Relaxed surfaces of AlCuNi2 (I4/mmm)

Miller indices refer to the conventional cell with roughly a = 3.7 Å, c = 6.6 Å. A slab's termination, or an adsorbate's site, needn't be the most stable one. Unless it was free, the lattice is the bulk crystal's, which may come from another functional.

A (112) slab (5 Al, 5 Cu and 10 Ni atoms), relaxed in RPBE:
20
Lattice="4.2801 0 0 0 5.3611 0 0 0 22.499" pbc="T T F"
Cu 1.687 0 7.009
Al 1.679 2.681 7.048
Ni 3.826 1.336 7.15
Ni 3.826 4.025 7.15
Ni 2.131 1.336 9.148
Ni 2.131 4.025 9.148
Al 0.009 0 9.178
Cu 4.278 2.681 9.181
Cu 2.601 0 11.25
Ni 0.461 1.341 11.25
Al 2.601 2.681 11.25
Ni 0.461 4.02 11.25
Al 0.913 0 13.321
Cu 0.924 2.681 13.318
Ni 3.072 1.336 13.351
Ni 3.072 4.025 13.351
Ni 1.377 1.336 15.35
Ni 1.377 4.025 15.35
Cu 3.515 0 15.49
Al 3.524 2.681 15.451

A (112) slab with C added as an adsorbate (10 Al, 1 C, 10 Cu and 20 Ni atoms), relaxed in RPBE with the first 24 atoms held:
41
Lattice="4.2801 5.3611 0 -4.2801 5.3611 0 0 0 22.499" pbc="T T F"
Al 1.679 2.681 5.798
Cu -2.593 5.361 5.759
Cu 1.687 5.361 5.759
Al 1.679 8.042 5.798
Ni -0.454 1.336 5.9
Ni -0.454 4.025 5.9
Ni -0.454 6.697 5.9
Ni -0.454 9.386 5.9
Cu -0.002 2.681 7.931
Ni -2.149 4.025 7.898
Ni 2.131 4.025 7.898
Al -4.271 5.361 7.928
Al 0.009 5.361 7.928
Ni -2.149 6.697 7.898
Ni 2.131 6.697 7.898
Cu -0.002 8.042 7.931
Ni 0.461 1.341 10
Al -1.679 2.681 10
Ni 0.461 4.02 10
Cu -1.679 5.361 10
Cu 2.601 5.361 10
Ni 0.461 6.702 10
Al -1.679 8.042 10
Ni 0.461 9.381 10
Al 0.928 5.361 12.048
Cu 0.961 2.7 12.057
Ni -1.186 4.02 12.097
Ni 3.13 4.046 12.12
Al -3.306 5.361 12.099
Ni -1.186 6.702 12.097
Ni 3.13 6.676 12.12
Cu 0.961 8.022 12.057
Ni 1.492 4.126 14.069
Ni 1.492 6.596 14.069
Al -0.631 2.692 14.183
Ni -2.773 3.756 14.193
Ni -2.773 6.967 14.193
Al -0.631 8.03 14.183
Cu -0.794 5.361 14.367
Cu 3.765 5.361 14.357
C -2.8 5.361 14.887

A (112) slab with C added as an adsorbate (10 Al, 1 C, 10 Cu and 20 Ni atoms), relaxed in RPBE with the first 24 atoms held:
41
Lattice="4.2801 5.3611 0 -4.2801 5.3611 0 0 0 22.499" pbc="T T F"
Al 1.679 2.681 5.798
Cu -2.593 5.361 5.759
Cu 1.687 5.361 5.759
Al 1.679 8.042 5.798
Ni -0.454 1.336 5.9
Ni -0.454 4.025 5.9
Ni -0.454 6.697 5.9
Ni -0.454 9.386 5.9
Cu -0.002 2.681 7.931
Ni -2.149 4.025 7.898
Ni 2.131 4.025 7.898
Al -4.271 5.361 7.928
Al 0.009 5.361 7.928
Ni -2.149 6.697 7.898
Ni 2.131 6.697 7.898
Cu -0.002 8.042 7.931
Ni 0.461 1.341 10
Al -1.679 2.681 10
Ni 0.461 4.02 10
Cu -1.679 5.361 10
Cu 2.601 5.361 10
Ni 0.461 6.702 10
Al -1.679 8.042 10
Ni 0.461 9.381 10
Al -3.346 5.344 12.038
Al 0.934 5.378 12.038
Cu 0.972 2.681 12.112
Ni -1.178 4.01 12.106
Ni 3.096 4.029 12.117
Ni -1.184 6.693 12.117
Ni 3.102 6.712 12.106
Cu 0.934 8.042 12.055
Ni -2.818 3.957 14.087
Ni 1.462 6.765 14.087
Al -0.611 2.681 14.229
Ni 1.513 4.267 14.181
Cu -0.654 5.334 14.229
Cu 3.626 5.388 14.229
Ni -2.767 6.455 14.181
Al -0.748 8.042 14.26
C 1.452 2.681 14.947

A (112) slab with O added as an adsorbate (10 Al, 10 Cu, 20 Ni and 1 O atoms), relaxed in RPBE with the first 24 atoms held:
41
Lattice="4.2801 5.3611 0 -4.2801 5.3611 0 0 0 22.499" pbc="T T F"
Al 1.679 2.681 5.798
Cu -2.593 5.361 5.759
Cu 1.687 5.361 5.759
Al 1.679 8.042 5.798
Ni -0.454 1.336 5.9
Ni -0.454 4.025 5.9
Ni -0.454 6.697 5.9
Ni -0.454 9.386 5.9
Cu -0.002 2.681 7.931
Ni -2.149 4.025 7.898
Ni 2.131 4.025 7.898
Al -4.271 5.361 7.928
Al 0.009 5.361 7.928
Ni -2.149 6.697 7.898
Ni 2.131 6.697 7.898
Cu -0.002 8.042 7.931
Ni 0.461 1.341 10
Al -1.679 2.681 10
Ni 0.461 4.02 10
Cu -1.679 5.361 10
Cu 2.601 5.361 10
Ni 0.461 6.702 10
Al -1.679 8.042 10
Ni 0.461 9.381 10
Cu 0.94 2.681 12.057
Ni -1.185 4.033 12.094
Ni 3.079 4.015 12.097
Al -3.347 5.323 12.079
Al 0.933 5.4 12.079
Ni -1.202 6.707 12.097
Ni 3.095 6.689 12.094
Cu 0.939 8.042 12.088
Ni 1.361 4.071 14.08
Ni -2.919 6.651 14.08
Al -0.677 2.681 14.153
Ni -2.846 3.992 14.199
Cu -0.77 5.342 14.193
Cu 3.51 5.381 14.193
Ni 1.434 6.73 14.199
Al -0.93 8.042 14.219
O 0.515 8.042 15.268

A (112) slab with O added as an adsorbate (10 Al, 10 Cu, 20 Ni and 1 O atoms), relaxed in RPBE with the first 24 atoms held:
41
Lattice="4.2801 5.3611 0 -4.2801 5.3611 0 0 0 22.499" pbc="T T F"
Al 1.679 2.681 5.798
Cu -2.593 5.361 5.759
Cu 1.687 5.361 5.759
Al 1.679 8.042 5.798
Ni -0.454 1.336 5.9
Ni -0.454 4.025 5.9
Ni -0.454 6.697 5.9
Ni -0.454 9.386 5.9
Cu -0.002 2.681 7.931
Ni -2.149 4.025 7.898
Ni 2.131 4.025 7.898
Al -4.271 5.361 7.928
Al 0.009 5.361 7.928
Ni -2.149 6.697 7.898
Ni 2.131 6.697 7.898
Cu -0.002 8.042 7.931
Ni 0.461 1.341 10
Al -1.679 2.681 10
Ni 0.461 4.02 10
Cu -1.679 5.361 10
Cu 2.601 5.361 10
Ni 0.461 6.702 10
Al -1.679 8.042 10
Ni 0.461 9.381 10
Cu 0.944 2.681 12.104
Ni -1.185 4.033 12.055
Ni 3.113 4.003 12.12
Al 0.95 5.336 12.076
Al -3.33 5.387 12.076
Ni -1.167 6.72 12.12
Ni 3.095 6.689 12.055
Cu 0.959 8.042 12.071
Al -0.951 2.681 14.118
Ni -3.002 4.069 14.091
Ni 1.278 6.653 14.091
Ni 1.237 4.034 14.223
Cu -0.861 5.329 14.187
Cu 3.419 5.393 14.187
Ni -3.043 6.689 14.223
Al -0.722 8.042 14.293
O 2.08 2.681 15.296
